Relaxed surfaces of Mo3B2 (P4/mbm)

Miller indices refer to the conventional cell with roughly a = 6.0 Å, c = 3.2 Å. A slab's termination, or an adsorbate's site, needn't be the most stable one. Unless it was free, the lattice is the bulk crystal's, which may come from another functional.

A (201) slab (16 B and 24 Mo atoms), relaxed in RPBE:
40
Lattice="6.0538 0 0 0 8.763 0 0 0 22.1335" pbc="T T F"
B 5.34 0.589 7.417
B 3.741 4.97 7.417
Mo 4.209 2.658 7.646
Mo 4.872 7.039 7.646
Mo 3.038 0.228 7.773
Mo 6.042 4.61 7.773
B 2.342 4.075 8.019
B 0.684 8.457 8.019
Mo 0.973 2.043 8.182
Mo 2.054 6.425 8.182
B 5.387 2.948 9.543
B 3.694 7.329 9.543
Mo 4.949 0.583 9.721
Mo 4.132 4.964 9.721
Mo 3.025 2.498 9.91
Mo 0.002 6.88 9.91
Mo 1.047 4.355 10.264
Mo 1.98 8.736 10.264
B 0.662 2 10.453
B 2.365 6.382 10.453
B 3.689 0.888 11.68
B 5.392 5.27 11.68
Mo 5.007 2.915 11.87
Mo 4.074 7.297 11.87
Mo 6.052 0.39 12.224
Mo 3.029 4.771 12.224
Mo 1.922 2.306 12.412
Mo 1.105 6.687 12.412
B 0.667 4.322 12.591
B 2.36 8.704 12.591
Mo 4 0.845 13.952
Mo 5.081 5.226 13.952
B 3.711 3.194 14.115
B 5.369 7.576 14.115
Mo 0.011 2.66 14.36
Mo 3.016 7.041 14.36
Mo 1.182 0.23 14.488
Mo 1.845 4.612 14.488
B 2.313 2.299 14.717
B 0.714 6.681 14.717

A (201) slab with H added as an adsorbate (16 B, 1 H and 24 Mo atoms), relaxed in RPBE with the first 20 atoms held:
41
Lattice="6.0538 0 0 0 8.763 0 0 0 22.1335" pbc="T T F"
B 5.34 0.589 6.167
B 3.741 4.97 6.167
Mo 4.209 2.658 6.396
Mo 4.872 7.039 6.396
Mo 3.038 0.228 6.523
Mo 6.042 4.61 6.523
B 2.342 4.075 6.769
B 0.684 8.457 6.769
Mo 0.973 2.043 6.932
Mo 2.054 6.425 6.932
B 5.387 2.948 8.293
B 3.694 7.329 8.293
Mo 4.949 0.583 8.471
Mo 4.132 4.964 8.471
Mo 3.025 2.498 8.66
Mo 0.002 6.88 8.66
Mo 1.047 4.355 9.014
Mo 1.98 8.736 9.014
B 0.662 2 9.203
B 2.365 6.382 9.203
B 3.688 0.89 10.438
B 5.395 5.27 10.424
Mo 5.016 2.917 10.622
Mo 4.069 7.3 10.621
Mo 0.001 0.39 10.966
Mo 3.031 4.766 10.963
Mo 1.929 2.299 11.169
Mo 1.104 6.694 11.163
B 0.67 4.323 11.336
B 2.354 8.701 11.335
Mo 3.985 0.847 12.723
Mo 5.088 5.222 12.691
B 3.697 3.198 12.832
B 5.369 7.538 12.801
Mo 0.004 2.671 13.127
Mo 3.004 7.037 13.102
Mo 1.163 0.227 13.244
Mo 1.845 4.608 13.231
B 2.302 2.306 13.462
B 0.711 6.677 13.464
H 5.529 1.151 14.124

A (201) slab with H added as an adsorbate (16 B, 1 H and 24 Mo atoms), relaxed in RPBE with the first 20 atoms held:
41
Lattice="6.0538 0 0 0 8.763 0 0 0 22.1335" pbc="T T F"
B 5.34 0.589 6.167
B 3.741 4.97 6.167
Mo 4.209 2.658 6.396
Mo 4.872 7.039 6.396
Mo 3.038 0.228 6.523
Mo 6.042 4.61 6.523
B 2.342 4.075 6.769
B 0.684 8.457 6.769
Mo 0.973 2.043 6.932
Mo 2.054 6.425 6.932
B 5.387 2.948 8.293
B 3.694 7.329 8.293
Mo 4.949 0.583 8.471
Mo 4.132 4.964 8.471
Mo 3.025 2.498 8.66
Mo 0.002 6.88 8.66
Mo 1.047 4.355 9.014
Mo 1.98 8.736 9.014
B 0.662 2 9.203
B 2.365 6.382 9.203
B 3.689 0.888 10.427
B 5.393 5.272 10.442
Mo 5.006 2.915 10.62
Mo 4.075 7.298 10.614
Mo 0.001 0.381 10.968
Mo 3.031 4.769 10.962
Mo 1.92 2.307 11.16
Mo 1.109 6.683 11.166
B 0.67 4.321 11.347
B 2.362 8.7 11.337
Mo 3.996 0.844 12.695
Mo 5.078 5.239 12.729
B 3.7 3.184 12.814
B 5.379 7.583 12.864
Mo 0.01 2.636 13.106
Mo 3.036 7.024 13.111
Mo 1.188 0.232 13.233
Mo 1.864 4.62 13.255
B 2.316 2.3 13.459
B 0.735 6.71 13.457
H 0.076 4.257 14.144

A (201) slab with OH added as an adsorbate (16 B, 1 H, 24 Mo and 1 O atoms), relaxed in RPBE with the first 20 atoms held:
42
Lattice="6.0538 0 0 0 8.763 0 0 0 22.1335" pbc="T T F"
B 5.34 0.589 6.167
B 3.741 4.97 6.167
Mo 4.209 2.658 6.396
Mo 4.872 7.039 6.396
Mo 3.038 0.228 6.523
Mo 6.042 4.61 6.523
B 2.342 4.075 6.769
B 0.684 8.457 6.769
Mo 0.973 2.043 6.932
Mo 2.054 6.425 6.932
B 5.387 2.948 8.293
B 3.694 7.329 8.293
Mo 4.949 0.583 8.471
Mo 4.132 4.964 8.471
Mo 3.025 2.498 8.66
Mo 0.002 6.88 8.66
Mo 1.047 4.355 9.014
Mo 1.98 8.736 9.014
B 0.662 2 9.203
B 2.365 6.382 9.203
B 3.696 0.89 10.43
B 5.398 5.266 10.42
Mo 5.01 2.905 10.635
Mo 4.073 7.299 10.617
Mo 0.004 0.393 10.979
Mo 3.032 4.769 10.962
Mo 1.931 2.291 11.178
Mo 1.109 6.701 11.163
B 0.673 4.32 11.331
B 2.364 8.7 11.322
Mo 3.948 0.844 12.736
Mo 5.092 5.208 12.682
B 3.68 3.205 12.802
B 5.363 7.516 12.75
Mo 0 2.684 13.141
Mo 2.983 7.039 13.104
Mo 1.833 4.611 13.23
Mo 1.163 0.229 13.269
B 2.305 2.319 13.468
B 0.687 6.679 13.468
O 5.474 1.118 14.459
H 5.283 1.267 15.4

A (201) slab with OH added as an adsorbate (16 B, 1 H, 24 Mo and 1 O atoms), relaxed in RPBE with the first 20 atoms held:
42
Lattice="6.0538 0 0 0 8.763 0 0 0 22.1335" pbc="T T F"
B 5.34 0.589 6.167
B 3.741 4.97 6.167
Mo 4.209 2.658 6.396
Mo 4.872 7.039 6.396
Mo 3.038 0.228 6.523
Mo 6.042 4.61 6.523
B 2.342 4.075 6.769
B 0.684 8.457 6.769
Mo 0.973 2.043 6.932
Mo 2.054 6.425 6.932
B 5.387 2.948 8.293
B 3.694 7.329 8.293
Mo 4.949 0.583 8.471
Mo 4.132 4.964 8.471
Mo 3.025 2.498 8.66
Mo 0.002 6.88 8.66
Mo 1.047 4.355 9.014
Mo 1.98 8.736 9.014
B 0.662 2 9.203
B 2.365 6.382 9.203
B 3.679 0.886 10.429
B 5.401 5.274 10.408
Mo 5.009 2.905 10.608
Mo 4.079 7.292 10.637
Mo 6.044 0.394 10.976
Mo 3.026 4.778 10.987
Mo 1.92 2.322 11.171
Mo 1.131 6.686 11.164
B 0.669 4.321 11.307
B 2.358 8.694 11.339
Mo 5.143 5.215 12.634
Mo 3.969 0.83 12.692
B 3.707 3.167 12.825
B 5.344 7.576 12.811
Mo 0.009 2.678 13.111
Mo 1.173 0.216 13.229
Mo 2.985 7.034 13.217
Mo 1.825 4.617 13.296
B 0.667 6.703 13.44
B 2.309 2.299 13.472
O 3.008 5.627 14.814
H 3.839 5.187 15.08

A (201) slab with OH added as an adsorbate (16 B, 1 H, 24 Mo and 1 O atoms), relaxed in RPBE with the first 20 atoms held:
42
Lattice="6.0538 0 0 0 8.763 0 0 0 22.1335" pbc="T T F"
B 5.34 0.589 6.167
B 3.741 4.97 6.167
Mo 4.209 2.658 6.396
Mo 4.872 7.039 6.396
Mo 3.038 0.228 6.523
Mo 6.042 4.61 6.523
B 2.342 4.075 6.769
B 0.684 8.457 6.769
Mo 0.973 2.043 6.932
Mo 2.054 6.425 6.932
B 5.387 2.948 8.293
B 3.694 7.329 8.293
Mo 4.949 0.583 8.471
Mo 4.132 4.964 8.471
Mo 3.025 2.498 8.66
Mo 0.002 6.88 8.66
Mo 1.047 4.355 9.014
Mo 1.98 8.736 9.014
B 0.662 2 9.203
B 2.365 6.382 9.203
B 3.683 0.894 10.417
B 5.4 5.262 10.431
Mo 5.011 2.911 10.639
Mo 4.08 7.295 10.615
Mo 6.048 0.41 10.984
Mo 3.033 4.781 10.972
Mo 1.919 2.307 11.151
Mo 1.101 6.688 11.156
B 0.668 4.3 11.339
B 2.359 8.706 11.328
Mo 3.979 0.844 12.652
Mo 5.108 5.209 12.692
B 3.674 3.185 12.761
B 5.37 7.562 12.849
Mo 3.02 7.042 13.093
Mo 1.203 0.219 13.232
Mo 1.842 4.591 13.226
B 2.302 2.297 13.436
Mo 6.024 2.687 13.375
B 0.727 6.684 13.456
O 5.623 2.287 15.226
H 4.69 2.24 15.503

A (211) slab (32 B and 48 Mo atoms), relaxed in RPBE:
80
Lattice="8.763 0 0 -4.1822 12.8745 0 0 0 22.8125" pbc="T T F"
Mo 8.716 0.041 7.43
B 6.178 5.912 8.065
B -0.28 12.325 8.061
B 2.689 2.824 8.22
Mo -0.294 5.566 8.164
B 4.975 9.234 8.228
Mo 2.047 12.047 8.152
Mo 6.707 3.623 8.29
Mo 0.192 10.023 8.294
B 4.082 10.752 8.339
Mo 4.161 4.587 8.438
Mo -2.346 11.049 8.426
B 7.063 1.268 8.522
B 1.802 4.307 8.514
Mo 0.346 2.406 8.556
Mo 2.638 8.889 8.561
Mo 4.741 1.684 8.724
B 0.58 7.667 8.67
Mo -1.727 8.133 8.742
Mo 2.318 0.727 9.169
Mo 4.6 7.169 9.212
Mo 2.111 6.311 9.883
B 6.198 0.31 10.047
B -0.273 6.753 10.042
Mo 4.376 12.729 9.97
B 5.051 3.527 10.182
B -1.43 9.962 10.182
Mo 2.497 10.748 10.314
Mo 0.212 4.363 10.361
Mo 6.442 5.415 10.363
Mo -0.039 11.825 10.353
Mo 2.661 3.222 10.513
Mo 4.963 9.653 10.515
B 4.097 5.131 10.605
B -2.387 11.576 10.611
B 2.954 8.376 10.743
B 0.659 1.963 10.776
Mo 7.09 2.393 10.772
Mo 0.605 8.811 10.799
Mo 4.586 1.48 11.4
Mo -1.897 7.933 11.412
Mo 2.084 0.602 12.014
Mo 4.362 7.02 12.04
B 2.03 7.45 12.037
B -0.265 1.038 12.07
B 7.355 4.283 12.207
B 0.894 10.712 12.202
Mo 0.028 6.191 12.3
Mo 2.307 12.635 12.297
Mo 5.01 3.999 12.45
Mo 2.477 5.05 12.452
Mo -1.454 10.463 12.46
Mo 4.773 11.54 12.499
B 6.401 5.886 12.63
B -0.064 12.326 12.631
B 2.962 2.661 12.77
B 5.254 9.104 12.765
Mo 2.893 9.559 12.843
Mo 0.578 3.103 12.929
Mo 6.852 2.244 13.6
Mo 0.371 8.686 13.644
Mo 4.416 1.281 14.071
B 2.109 1.747 14.143
Mo -2.052 7.729 14.089
Mo 0.051 0.524 14.251
B 0.886 5.106 14.298
Mo 2.343 7.007 14.257
B 4.389 8.146 14.291
Mo -1.472 4.827 14.374
Mo 0.853 11.239 14.386
Mo 4.745 5.79 14.522
B 3.187 11.536 14.474
Mo -1.685 12.265 14.518
B 6.477 0.179 14.585
Mo 2.982 3.847 14.649
B 0 6.589 14.593
B 5.274 3.501 14.748
Mo 5.223 10.241 14.66
B -1.213 9.963 14.752
Mo 2.736 9.373 15.382

A (211) slab with H added as an adsorbate (32 B, 1 H and 48 Mo atoms), relaxed in RPBE with the first 45 atoms held:
81
Lattice="8.763 0 0 -4.1822 12.8745 0 0 0 22.8125" pbc="T T F"
Mo 8.716 0.041 6.18
B 6.178 5.912 6.815
B -0.28 12.325 6.811
Mo -0.294 5.566 6.914
Mo 2.047 12.047 6.902
B 2.689 2.824 6.97
Mo 6.707 3.623 7.04
B 4.975 9.234 6.978
Mo 0.192 10.023 7.044
B 4.082 10.752 7.089
Mo 4.161 4.587 7.188
Mo -2.346 11.049 7.176
B 7.063 1.268 7.272
Mo 0.346 2.406 7.306
B 1.802 4.307 7.264
Mo 2.638 8.889 7.311
B 0.58 7.667 7.42
Mo 4.741 1.684 7.474
Mo -1.727 8.133 7.492
Mo 2.318 0.727 7.919
Mo 4.6 7.169 7.962
Mo 2.111 6.311 8.633
Mo 4.376 12.729 8.72
B 6.198 0.31 8.797
B -0.273 6.753 8.792
B 5.051 3.527 8.932
B -1.43 9.962 8.932
Mo 0.212 4.363 9.111
Mo 6.442 5.415 9.113
Mo 2.497 10.748 9.064
Mo -0.039 11.825 9.103
Mo 2.661 3.222 9.263
Mo 4.963 9.653 9.265
B 4.097 5.131 9.355
B -2.387 11.576 9.361
B 0.659 1.963 9.526
Mo 7.09 2.393 9.522
B 2.954 8.376 9.493
Mo 0.605 8.811 9.549
Mo 4.586 1.48 10.15
Mo -1.897 7.933 10.162
Mo 2.084 0.602 10.764
B -0.265 1.038 10.82
Mo 4.362 7.02 10.79
B 2.03 7.45 10.787
B 0.893 10.711 10.947
B 7.355 4.285 10.958
Mo 0.029 6.188 11.048
Mo 2.315 12.634 11.049
Mo 5.01 4.001 11.199
Mo 2.475 5.05 11.197
Mo -1.456 10.464 11.212
Mo 4.773 11.535 11.241
B 6.401 5.887 11.38
B -0.06 12.327 11.378
B 2.962 2.664 11.515
B 5.253 9.098 11.521
Mo 2.895 9.561 11.596
Mo 0.576 3.1 11.681
Mo 6.853 2.245 12.347
Mo 0.368 8.678 12.383
Mo 4.41 1.284 12.814
Mo -2.05 7.731 12.841
B 2.102 1.749 12.882
Mo 0.043 0.5 13.008
B 0.886 5.106 13.045
Mo 2.342 7.01 13.006
B 4.388 8.155 13.023
Mo -1.474 4.832 13.125
Mo 0.851 11.228 13.129
B 3.155 11.521 13.181
B 6.467 0.178 13.327
Mo 4.748 5.796 13.272
B 0 6.59 13.342
Mo -1.659 12.269 13.281
Mo 2.98 3.853 13.394
Mo 5.202 10.256 13.432
B 5.274 3.504 13.494
B -1.216 9.962 13.49
Mo 2.745 9.355 14.14
H -3.177 12.104 14.399

A (211) slab with H added as an adsorbate (32 B, 1 H and 48 Mo atoms), relaxed in RPBE with the first 45 atoms held:
81
Lattice="8.763 0 0 -4.1822 12.8745 0 0 0 22.8125" pbc="T T F"
Mo 8.716 0.041 6.18
B 6.178 5.912 6.815
B -0.28 12.325 6.811
Mo -0.294 5.566 6.914
Mo 2.047 12.047 6.902
B 2.689 2.824 6.97
Mo 6.707 3.623 7.04
B 4.975 9.234 6.978
Mo 0.192 10.023 7.044
B 4.082 10.752 7.089
Mo 4.161 4.587 7.188
Mo -2.346 11.049 7.176
B 7.063 1.268 7.272
Mo 0.346 2.406 7.306
B 1.802 4.307 7.264
Mo 2.638 8.889 7.311
B 0.58 7.667 7.42
Mo 4.741 1.684 7.474
Mo -1.727 8.133 7.492
Mo 2.318 0.727 7.919
Mo 4.6 7.169 7.962
Mo 2.111 6.311 8.633
Mo 4.376 12.729 8.72
B 6.198 0.31 8.797
B -0.273 6.753 8.792
B 5.051 3.527 8.932
B -1.43 9.962 8.932
Mo 0.212 4.363 9.111
Mo 6.442 5.415 9.113
Mo 2.497 10.748 9.064
Mo -0.039 11.825 9.103
Mo 2.661 3.222 9.263
Mo 4.963 9.653 9.265
B 4.097 5.131 9.355
B -2.387 11.576 9.361
B 0.659 1.963 9.526
Mo 7.09 2.393 9.522
B 2.954 8.376 9.493
Mo 0.605 8.811 9.549
Mo 4.586 1.48 10.15
Mo -1.897 7.933 10.162
Mo 2.084 0.602 10.764
B -0.265 1.038 10.82
Mo 4.362 7.02 10.79
B 2.03 7.45 10.787
B 7.355 4.287 10.958
Mo 0.027 6.193 11.048
B 0.891 10.713 10.957
Mo 2.301 12.632 11.051
Mo 5.005 3.988 11.206
Mo 2.476 5.054 11.198
Mo -1.462 10.461 11.206
Mo 4.766 11.537 11.241
B 6.398 5.886 11.381
B -0.063 12.326 11.384
B 2.964 2.66 11.518
B 5.25 9.101 11.51
Mo 2.887 9.562 11.591
Mo 0.576 3.105 11.682
Mo 6.857 2.258 12.347
Mo 0.368 8.694 12.388
Mo 4.425 1.311 12.838
Mo -2.057 7.738 12.842
B 2.107 1.749 12.88
Mo 0.056 0.521 12.995
B 0.887 5.111 13.05
Mo 2.339 7.015 13.007
B 4.382 8.15 13.032
Mo -1.472 4.835 13.126
Mo 0.856 11.245 13.159
B 3.19 11.535 13.219
B 6.512 0.193 13.318
Mo 4.744 5.795 13.269
B -0.002 6.595 13.34
Mo -1.69 12.266 13.268
Mo 2.973 3.858 13.396
Mo 5.216 10.244 13.4
B 5.272 3.508 13.503
B -1.231 9.955 13.486
Mo 2.736 9.368 14.139
H -0.106 12.705 14.228

A (211) slab with OH added as an adsorbate (32 B, 1 H, 48 Mo and 1 O atoms), relaxed in RPBE with the first 45 atoms held:
82
Lattice="8.763 0 0 -4.1822 12.8745 0 0 0 22.8125" pbc="T T F"
Mo 8.716 0.041 6.18
B 6.178 5.912 6.815
B -0.28 12.325 6.811
Mo -0.294 5.566 6.914
Mo 2.047 12.047 6.902
B 2.689 2.824 6.97
Mo 6.707 3.623 7.04
B 4.975 9.234 6.978
Mo 0.192 10.023 7.044
B 4.082 10.752 7.089
Mo 4.161 4.587 7.188
Mo -2.346 11.049 7.176
B 7.063 1.268 7.272
Mo 0.346 2.406 7.306
B 1.802 4.307 7.264
Mo 2.638 8.889 7.311
B 0.58 7.667 7.42
Mo 4.741 1.684 7.474
Mo -1.727 8.133 7.492
Mo 2.318 0.727 7.919
Mo 4.6 7.169 7.962
Mo 2.111 6.311 8.633
Mo 4.376 12.729 8.72
B 6.198 0.31 8.797
B -0.273 6.753 8.792
B 5.051 3.527 8.932
B -1.43 9.962 8.932
Mo 0.212 4.363 9.111
Mo 6.442 5.415 9.113
Mo 2.497 10.748 9.064
Mo -0.039 11.825 9.103
Mo 2.661 3.222 9.263
Mo 4.963 9.653 9.265
B 4.097 5.131 9.355
B -2.387 11.576 9.361
B 0.659 1.963 9.526
Mo 7.09 2.393 9.522
B 2.954 8.376 9.493
Mo 0.605 8.811 9.549
Mo 4.586 1.48 10.15
Mo -1.897 7.933 10.162
Mo 2.084 0.602 10.764
B -0.265 1.038 10.82
Mo 4.362 7.02 10.79
B 2.03 7.45 10.787
B 7.357 4.283 10.957
B 0.891 10.71 10.968
Mo 0.032 6.192 11.051
Mo 2.28 12.614 11.064
Mo 5.01 3.999 11.199
Mo 2.479 5.058 11.2
Mo -1.448 10.467 11.22
Mo 4.767 11.534 11.236
B 6.403 5.884 11.379
B -0.064 12.333 11.383
B 2.962 2.665 11.519
B 5.246 9.103 11.515
Mo 2.889 9.552 11.583
Mo 0.579 3.101 11.681
Mo 6.853 2.25 12.346
Mo 0.363 8.692 12.373
Mo 4.416 1.295 12.826
Mo -2.062 7.722 12.841
B 2.109 1.748 12.897
Mo 0.062 0.52 12.993
B 0.89 5.116 13.047
Mo 2.34 7.03 13.017
Mo -1.466 4.824 13.124
B 4.385 8.141 13.061
B 3.203 11.541 13.142
Mo 0.839 11.245 13.228
B 6.491 0.19 13.319
Mo 4.755 5.788 13.255
B -0.003 6.598 13.341
Mo -1.702 12.27 13.262
Mo 2.973 3.847 13.396
Mo 5.204 10.23 13.408
B 5.27 3.497 13.495
B -1.258 9.946 13.476
Mo 2.669 9.432 14.15
O 1.355 10.561 15.285
H 0.587 10.115 15.682

A (211) slab with OH added as an adsorbate (32 B, 1 H, 48 Mo and 1 O atoms), relaxed in RPBE with the first 45 atoms held:
82
Lattice="8.763 0 0 -4.1822 12.8745 0 0 0 22.8125" pbc="T T F"
Mo 8.716 0.041 6.18
B 6.178 5.912 6.815
B -0.28 12.325 6.811
Mo -0.294 5.566 6.914
Mo 2.047 12.047 6.902
B 2.689 2.824 6.97
Mo 6.707 3.623 7.04
B 4.975 9.234 6.978
Mo 0.192 10.023 7.044
B 4.082 10.752 7.089
Mo 4.161 4.587 7.188
Mo -2.346 11.049 7.176
B 7.063 1.268 7.272
Mo 0.346 2.406 7.306
B 1.802 4.307 7.264
Mo 2.638 8.889 7.311
B 0.58 7.667 7.42
Mo 4.741 1.684 7.474
Mo -1.727 8.133 7.492
Mo 2.318 0.727 7.919
Mo 4.6 7.169 7.962
Mo 2.111 6.311 8.633
Mo 4.376 12.729 8.72
B 6.198 0.31 8.797
B -0.273 6.753 8.792
B 5.051 3.527 8.932
B -1.43 9.962 8.932
Mo 0.212 4.363 9.111
Mo 6.442 5.415 9.113
Mo 2.497 10.748 9.064
Mo -0.039 11.825 9.103
Mo 2.661 3.222 9.263
Mo 4.963 9.653 9.265
B 4.097 5.131 9.355
B -2.387 11.576 9.361
B 0.659 1.963 9.526
Mo 7.09 2.393 9.522
B 2.954 8.376 9.493
Mo 0.605 8.811 9.549
Mo 4.586 1.48 10.15
Mo -1.897 7.933 10.162
Mo 2.084 0.602 10.764
B -0.265 1.038 10.82
Mo 4.362 7.02 10.79
B 2.03 7.45 10.787
B 0.893 10.711 10.949
B 7.357 4.282 10.958
Mo 0.029 6.195 11.053
Mo 2.305 12.622 11.054
Mo 5.011 3.996 11.201
Mo 2.48 5.06 11.2
Mo -1.448 10.463 11.212
Mo 4.778 11.536 11.253
B 6.402 5.885 11.38
B -0.064 12.327 11.386
B 2.962 2.663 11.52
B 5.243 9.104 11.524
Mo 2.898 9.555 11.537
Mo 0.579 3.105 11.681
Mo 6.852 2.241 12.349
Mo 0.38 8.69 12.396
Mo 4.414 1.274 12.823
Mo -2.056 7.729 12.839
B 2.107 1.747 12.893
Mo 0.052 0.52 12.998
B 0.892 5.115 13.048
Mo 2.337 7.024 13.014
B 4.358 8.168 13.038
Mo -1.465 4.822 13.125
Mo 0.866 11.222 13.141
B 3.189 11.502 13.212
B 6.485 0.166 13.328
Mo 4.757 5.79 13.253
B -0.01 6.591 13.344
Mo -1.685 12.262 13.265
Mo 2.983 3.845 13.396
Mo 5.203 10.24 13.426
B 5.275 3.497 13.496
B -1.215 9.966 13.495
Mo 2.722 9.388 14.274
O 2.294 9.19 16.113
H 1.523 8.837 16.584

A (201) slab with Mo5 beyond the crystal's formula (38 B and 62 Mo atoms), relaxed in r2SCAN:
100
Lattice="6.0103 0 0 0 17.4038 0 0 0 26.9476" pbc="T T F"
Mo 3.641 15.99 7.998
B 5.318 2.89 8.748
B 5.303 11.539 8.746
B 3.708 7.215 8.753
Mo 4.864 0.615 8.995
Mo 4.165 4.918 9.001
Mo 4.85 9.254 9.007
Mo 4.143 13.54 8.994
Mo 3.035 2.487 9.112
Mo 6.004 6.851 9.122
Mo 3.015 11.188 9.113
Mo 5.972 15.545 9.072
B 0.703 1.996 9.313
B 2.325 6.317 9.334
B 0.679 10.658 9.342
Mo 0.988 4.314 9.524
Mo 2.025 8.634 9.527
Mo 0.949 12.982 9.537
B 2.298 14.976 9.528
Mo 1.971 17.362 9.525
B 5.355 13.912 10.848
B 3.652 0.851 10.853
B 5.361 5.205 10.859
B 3.658 9.552 10.862
Mo 4.091 7.201 11.045
Mo 4.077 15.916 10.979
Mo 4.923 2.863 11.051
Mo 4.928 11.548 11.052
Mo 0.013 0.413 11.276
Mo 3 4.757 11.253
Mo 0.002 9.103 11.261
Mo 2.996 13.444 11.276
Mo 1.986 2.251 11.621
Mo 1.028 6.597 11.621
Mo 1.982 10.938 11.623
Mo 1.039 15.296 11.61
B 0.666 4.265 11.776
B 2.338 8.611 11.777
B 0.66 12.961 11.784
B 2.343 17.325 11.784
B 3.666 3.14 12.995
B 5.352 7.492 12.997
B 3.665 11.835 13.002
B 5.336 16.188 12.987
Mo 4.059 0.798 13.152
Mo 4.953 5.157 13.162
Mo 4.059 9.499 13.169
Mo 4.963 13.869 13.155
Mo 0.002 2.677 13.474
Mo 3.005 7.026 13.474
Mo 6.008 11.374 13.474
Mo 3.005 15.728 13.474
Mo 1.047 0.183 13.793
Mo 1.951 4.552 13.779
Mo 1.058 8.895 13.785
Mo 1.951 13.254 13.796
B 2.345 2.217 13.945
B 0.658 6.559 13.95
B 2.344 10.911 13.952
B 0.674 15.267 13.96
B 5.35 1.09 15.164
B 3.672 5.441 15.171
B 5.344 9.786 15.171
B 3.667 14.13 15.164
Mo 4.028 3.114 15.324
Mo 4.982 7.454 15.327
Mo 4.024 11.801 15.327
Mo 4.971 16.159 15.338
Mo 3.014 0.608 15.671
Mo 6.008 4.949 15.687
Mo 3.01 9.294 15.694
Mo 5.997 13.638 15.672
Mo 1.083 2.503 15.896
Mo 1.919 6.851 15.902
Mo 1.088 11.189 15.897
Mo 1.934 15.539 15.968
B 0.656 0.139 16.1
B 2.353 4.5 16.085
B 0.649 8.846 16.088
B 2.359 13.201 16.094
Mo 5.062 1.07 17.41
Mo 3.985 5.418 17.421
Mo 5.022 9.737 17.423
Mo 4.04 14.093 17.423
B 3.712 16.48 17.419
B 5.332 3.393 17.606
B 3.685 7.735 17.614
B 5.307 12.056 17.634
Mo 2.995 2.864 17.835
Mo 0.006 7.201 17.826
Mo 2.975 11.565 17.835
Mo 1.16 4.797 17.941
Mo 1.846 9.134 17.946
Mo 0.038 15.91 17.876
Mo 1.867 0.511 17.954
Mo 1.146 13.436 17.952
B 0.707 2.512 18.202
B 2.302 6.837 18.195
B 0.692 11.161 18.2
Mo 2.37 15.466 18.95

A (201) slab with Mo3 beyond the crystal's formula (38 B and 60 Mo atoms), relaxed in r2SCAN:
98
Lattice="8.7019 0 0 0 12.0206 0 0 0 24.2512" pbc="T T F"
B 4.959 2.311 7.409
B 0.582 6.72 7.397
B 4.938 8.302 7.402
Mo 6.953 1.154 7.637
Mo 2.633 7.847 7.639
Mo 2.674 1.922 7.66
Mo 6.986 7.172 7.661
Mo 4.581 0.004 7.77
Mo 0.198 3.013 7.828
Mo 4.568 6.02 7.768
Mo 0.208 9.008 7.774
B 4.046 3.692 8.015
B 8.393 5.341 7.996
B 4.042 9.694 7.966
Mo 6.371 4.003 8.178
Mo 2.021 5.059 8.177
Mo 6.36 9.975 8.195
Mo 2.045 10.962 8.229
B 8.382 11.27 8.241
B 2.912 0.646 9.481
B 7.28 2.334 9.49
B 2.924 6.674 9.516
B 7.268 8.357 9.529
Mo 0.588 1.031 9.62
Mo 4.917 1.921 9.695
Mo 0.576 7.111 9.699
Mo 4.917 7.93 9.702
Mo 6.825 0 9.891
Mo 2.475 3.005 9.896
Mo 6.822 6.007 9.91
Mo 2.472 9.032 9.89
Mo 8.666 4.036 10.267
Mo 4.309 4.992 10.273
Mo 8.653 10.043 10.297
Mo 4.327 10.999 10.282
B 6.337 3.667 10.421
B 1.986 5.352 10.424
B 6.328 9.677 10.442
B 2.005 11.352 10.449
B 5.208 0.661 11.643
B 0.863 2.328 11.618
B 5.214 6.671 11.652
B 0.868 8.359 11.654
Mo 2.87 1.053 11.805
Mo 7.236 1.945 11.812
Mo 2.881 7.07 11.821
Mo 7.236 7.959 11.824
Mo 0.399 0 12.126
Mo 4.757 3.005 12.117
Mo 0.399 6.01 12.126
Mo 4.743 9.015 12.134
Mo 2.265 4.061 12.427
Mo 6.62 4.951 12.43
Mo 2.265 10.076 12.44
Mo 6.631 10.968 12.446
B 8.633 3.661 12.597
B 4.287 5.349 12.599
B 8.638 9.693 12.633
B 4.293 11.359 12.609
B 7.496 0.669 13.802
B 3.172 2.344 13.809
B 7.515 6.669 13.828
B 3.164 8.353 13.831
Mo 5.173 1.022 13.969
Mo 0.847 1.978 13.954
Mo 5.192 7.028 13.978
Mo 0.835 7.985 13.984
Mo 2.678 6.014 14.341
Mo 2.676 0 14.36
Mo 7.028 2.988 14.361
Mo 7.026 9.015 14.355
Mo 4.583 4.091 14.55
Mo 0.223 4.91 14.552
Mo 4.584 10.099 14.557
Mo 0.211 10.989 14.632
B 2.233 3.663 14.722
B 6.577 5.347 14.735
B 2.221 9.686 14.761
B 6.589 11.375 14.77
B 1.119 0.751 16.01
Mo 7.456 1.058 16.022
Mo 3.141 2.045 16.057
Mo 7.48 6.961 16.074
Mo 3.13 8.017 16.073
B 5.455 8.328 16.236
B 5.459 2.327 16.285
B 1.107 6.679 16.255
Mo 0.601 9.008 16.423
Mo 0.591 3.013 16.477
Mo 4.933 6.001 16.484
Mo 4.92 12.016 16.481
Mo 6.868 4.174 16.612
Mo 2.515 4.848 16.59
Mo 6.827 10.098 16.591
Mo 2.548 10.866 16.614
B 4.563 3.719 16.85
B 4.542 9.71 16.842
B 0.217 5.301 16.855
